Relaxed structures: Cmce P(010) on F-43m CdTe(110)

2 cells of P(010) on 1 of CdTe(110), with [001] along [1-10]; the film is strained by +2.9% and −0.7% in the plane and +0.3% along its normal. The learned potential PET-MAD placed the film on the substrate, for up to three pairs of terminations. DFT then relaxed up to 6 Å on each side of the interface, with the rest of the substrate held and the rest of the film rigid, and the same atoms of each slab alone.

The interface (Cd10P40Te10), relaxed in r2SCAN+rVV10:
60
Lattice="4.6152 0 0 0 6.5269 0 0 0 61.44" pbc="T T F"
Te 4.613 5.041 6.797
Cd 2.304 3.733 7.603
Cd 4.614 6.459 9.217
Te 2.305 1.579 9.345
Cd 2.308 3.264 11.607
Te 0 4.895 11.607
Cd 0 0 13.915
Te 2.308 1.632 13.915
Cd 2.308 3.264 16.223
Te 0 4.895 16.223
Cd 0 0 18.53
Te 2.308 1.632 18.53
Cd 2.308 3.264 20.838
Te 0 4.895 20.838
Cd 0 0 23.145
Te 2.308 1.632 23.145
Te 4.601 4.853 25.418
Cd 2.295 3.211 25.501
Cd 4.562 0.423 27.228
Te 2.255 1.781 27.902
P 2.256 0.441 31.244
P 3.747 2.069 31.213
P 2.262 3.703 31.218
P 3.734 5.34 31.198
P 1.435 0.44 33.347
P 4.569 2.075 33.32
P 1.442 3.703 33.326
P 4.575 5.332 33.3
P 3.846 0.438 36.584
P 2.37 2.069 36.593
P 3.846 3.701 36.584
P 2.37 5.332 36.593
P 0.062 0.44 38.679
P 1.536 2.075 38.688
P 0.062 3.703 38.679
P 1.536 5.338 38.688
P 2.37 0.437 41.94
P 3.846 2.07 41.932
P 2.37 3.7 41.94
P 3.846 5.333 41.932
P 1.536 0.443 44.035
P 0.062 2.072 44.027
P 1.536 3.706 44.035
P 0.062 5.335 44.027
P 3.846 0.438 47.28
P 2.37 2.069 47.288
P 3.846 3.701 47.28
P 2.37 5.332 47.288
P 0.062 0.44 49.374
P 1.536 2.075 49.383
P 0.062 3.703 49.374
P 1.536 5.338 49.383
P 2.341 0.447 52.632
P 3.812 2.078 52.623
P 2.341 3.71 52.632
P 3.812 5.342 52.623
P 1.496 0.449 54.704
P 0.035 2.079 54.698
P 1.496 3.712 54.704
P 0.035 5.342 54.698

The strained slab of Cmce P(010) alone (P40), relaxed in r2SCAN+rVV10:
40
Lattice="4.6152 0 0 0 6.5269 0 0 0 38.4" pbc="T T F"
P 3.756 5.333 7.45
P 2.281 0.437 7.455
P 3.756 2.069 7.45
P 2.282 3.701 7.455
P 1.452 0.436 9.559
P 4.587 2.069 9.553
P 1.453 3.701 9.558
P 4.586 5.332 9.552
P 3.866 0.43 12.8
P 2.39 2.061 12.808
P 3.866 3.694 12.8
P 2.39 5.325 12.808
P 0.082 0.433 14.895
P 1.556 2.067 14.903
P 0.082 3.696 14.895
P 1.556 5.331 14.903
P 3.866 2.062 18.148
P 3.866 5.326 18.148
P 2.39 0.43 18.156
P 2.39 3.693 18.156
P 0.082 2.064 20.242
P 0.082 5.328 20.242
P 1.556 0.435 20.251
P 1.556 3.699 20.251
P 3.866 0.43 23.495
P 2.39 2.061 23.504
P 3.866 3.694 23.495
P 2.39 5.325 23.504
P 0.082 0.433 25.59
P 1.556 2.067 25.598
P 0.082 3.696 25.59
P 1.556 5.331 25.598
P 2.361 0.439 28.847
P 3.832 2.071 28.839
P 2.361 3.703 28.847
P 3.832 5.335 28.839
P 1.516 0.442 30.92
P 0.055 2.071 30.913
P 1.516 3.705 30.92
P 0.055 5.335 30.913
